Relaxed structures from a DFT study of gaseous PdH2; name: palladium dihydride

They can include metastable forms and fragments. An ion may have rearranged or come apart. Learned potentials proposed many of the starting structures.

The neutral form of PdH2 (2 H and 1 Pd atoms, triplet), relaxed in ωB97X-D3(BJ):
3
pbc="F F F"
Pd -0.259 0.24 -0.223
H -0.7 -1.309 -0.208
H 0.959 1.069 0.43

The cation of PdH2 (2 H and 1 Pd atoms, charge +1, doublet), relaxed in ωB97X-D3(BJ):
3
pbc="F F F"
Pd -0.747 -0.94 -0.311
H 0.599 0.222 0.364
H 0.148 0.718 -0.053

The anion of PdH2 (2 H and 1 Pd atoms, charge -1, doublet), relaxed in ωB97X-D3(BJ):
3
pbc="F F F"
Pd 0.001 -0.001 0.001
H -0.966 -1.358 -0.359
H 0.964 1.36 0.358
